Relaxed structures: P-3m1 MgBr2(0001) on Cmcm BaPdS2(110)

6 cells of MgBr2(0001) on 2 of BaPdS2(110), with [1-100] along [1-10]; the film is strained by −2.3% and −4.6% in the plane and +2.8% along its normal. The learned potential PET-MAD placed the film on the substrate, for up to three pairs of terminations. DFT then relaxed up to 6 Å on each side of the interface, with the rest of the substrate held and the rest of the film rigid, and the same atoms of each slab alone.

The interface (16 Ba, 36 Br, 18 Mg, 16 Pd and 32 S atoms), relaxed in r2SCAN+rVV10:
118
Lattice="0 6.3187 0 -11.2096 0 0 0 0 53.76" pbc="T T F"
S -7.006 4.353 6.933
S -1.401 4.353 6.933
Ba -7.003 1.13 7.143
Ba -1.399 1.13 7.143
S -9.805 6.271 7.964
S -4.2 6.271 7.964
Pd -11.199 4.503 8.81
Pd -8.411 4.508 8.814
Pd -5.594 4.503 8.81
Pd -2.806 4.508 8.814
S -7.004 2.796 9.682
S -1.399 2.796 9.682
S -9.807 4.587 10.762
S -4.202 4.587 10.762
Ba -9.806 1.384 10.865
Ba -4.201 1.384 10.865
Ba -7.006 4.122 12.57
Ba -1.401 4.122 12.57
S -7.006 0.945 12.66
S -1.401 0.945 12.66
S -9.808 2.681 13.763
S -4.204 2.681 13.763
Pd -8.407 0.95 14.569
Pd -5.605 0.95 14.569
Pd -2.802 0.95 14.569
Pd 0 0.95 14.569
S -7.006 5.538 15.376
S -1.401 5.538 15.376
S -9.808 0.955 16.479
S -4.204 0.955 16.479
Ba -9.808 4.097 16.569
Ba -4.204 4.097 16.569
Ba -7.006 0.487 18.29
Ba -1.401 0.487 18.29
S -7.006 3.629 18.38
S -1.401 3.629 18.38
S -9.808 5.365 19.483
S -4.204 5.365 19.483
Pd -8.407 3.634 20.29
Pd -5.605 3.634 20.29
Pd -2.802 3.634 20.29
Pd 0 3.634 20.29
S -7.006 1.904 21.096
S -1.401 1.904 21.096
S -9.808 3.639 22.199
S -4.204 3.639 22.199
Ba -9.808 0.463 22.289
Ba -4.204 0.463 22.289
Ba -7.001 3.184 24.01
Ba -1.397 3.183 24.02
S -6.997 6.305 24.095
S -1.394 6.302 24.11
S -4.191 1.747 25.174
S -9.803 1.75 25.171
Pd -11.207 0.048 26.049
Pd -5.605 0.048 26.038
Pd -8.388 0.054 26.037
Pd -2.787 0.043 26.052
S -6.998 4.611 26.901
S -1.39 4.618 26.93
Ba -9.796 3.411 27.721
Ba -4.197 3.406 27.723
S -9.787 0.19 27.894
S -4.206 0.18 27.897
Br -1.208 1.817 30.941
Br -8.672 1.84 30.983
Br -4.954 1.846 31.002
Br -10.56 4.964 31.009
Br -6.812 5.001 30.982
Br -3.068 4.97 30.997
Mg -10.557 0.787 32.514
Mg -6.816 0.778 32.545
Mg -3.065 0.782 32.519
Mg -8.67 3.946 32.548
Mg -1.212 3.918 32.541
Mg -4.953 3.956 32.554
Br -10.55 2.882 34.084
Br -6.814 2.897 34.098
Br -3.074 2.885 34.086
Br -8.69 6.066 34.078
Br -4.937 6.07 34.083
Br -1.207 6.056 34.068
Br -8.678 1.872 37.38
Br -4.941 1.872 37.38
Br -1.205 1.872 37.38
Br -10.546 5.031 37.38
Br -6.81 5.031 37.38
Br -3.073 5.031 37.38
Mg -10.546 0.826 38.925
Mg -6.809 0.826 38.925
Mg -3.073 0.826 38.925
Mg -8.678 3.985 38.925
Mg -4.941 3.985 38.925
Mg -1.205 3.985 38.925
Br -10.546 2.939 40.468
Br -6.809 2.939 40.468
Br -3.073 2.939 40.468
Br -8.678 6.098 40.468
Br -4.941 6.098 40.468
Br -1.204 6.098 40.468
Br -8.679 1.898 43.777
Br -4.942 1.898 43.777
Br -1.206 1.898 43.777
Br -10.547 5.057 43.777
Br -6.811 5.057 43.777
Br -3.074 5.057 43.777
Mg -10.55 0.853 45.321
Mg -6.813 0.853 45.321
Mg -3.076 0.853 45.321
Mg -8.681 4.012 45.321
Mg -4.945 4.012 45.321
Mg -1.208 4.012 45.321
Br -10.546 2.968 46.873
Br -6.81 2.968 46.873
Br -3.074 2.968 46.873
Br -8.678 6.127 46.873
Br -4.942 6.127 46.873
Br -1.205 6.127 46.873

The strained slab of P-3m1 MgBr2(0001) alone (36 Br and 18 Mg atoms), relaxed in r2SCAN+rVV10:
54
Lattice="0 6.3187 0 -11.2096 0 0 0 0 30.24" pbc="T T F"
Br -8.666 1.814 7.179
Br -4.929 1.816 7.181
Br -1.192 1.813 7.18
Br -10.531 4.974 7.179
Br -6.797 4.974 7.179
Br -3.062 4.974 7.179
Mg -10.535 0.771 8.728
Mg -6.799 0.771 8.729
Mg -3.063 0.772 8.73
Mg -8.666 3.931 8.731
Mg -4.931 3.932 8.731
Mg -1.193 3.933 8.727
Br -10.534 2.886 10.271
Br -6.797 2.886 10.273
Br -3.061 2.888 10.27
Br -8.665 6.044 10.272
Br -4.929 6.045 10.274
Br -1.193 6.045 10.272
Br -8.664 1.857 13.569
Br -4.927 1.857 13.569
Br -1.19 1.857 13.569
Br -10.532 5.017 13.569
Br -6.795 5.017 13.569
Br -3.059 5.017 13.569
Mg -10.532 0.811 15.114
Mg -6.795 0.811 15.114
Mg -3.059 0.811 15.114
Mg -8.663 3.97 15.114
Mg -4.927 3.97 15.114
Mg -1.19 3.97 15.114
Br -10.531 2.924 16.657
Br -6.795 2.924 16.657
Br -3.058 2.924 16.657
Br -8.663 6.083 16.657
Br -4.926 6.083 16.657
Br -1.19 6.083 16.657
Br -8.664 1.883 19.966
Br -4.928 1.883 19.966
Br -1.191 1.883 19.966
Br -10.533 5.042 19.966
Br -6.796 5.042 19.966
Br -3.06 5.042 19.966
Mg -10.535 0.838 21.51
Mg -6.799 0.838 21.51
Mg -3.062 0.838 21.51
Mg -8.667 3.998 21.51
Mg -4.93 3.998 21.51
Mg -1.194 3.998 21.51
Br -10.532 2.953 23.061
Br -6.796 2.953 23.061
Br -3.059 2.953 23.061
Br -8.664 6.112 23.061
Br -4.927 6.112 23.061
Br -1.191 6.112 23.061
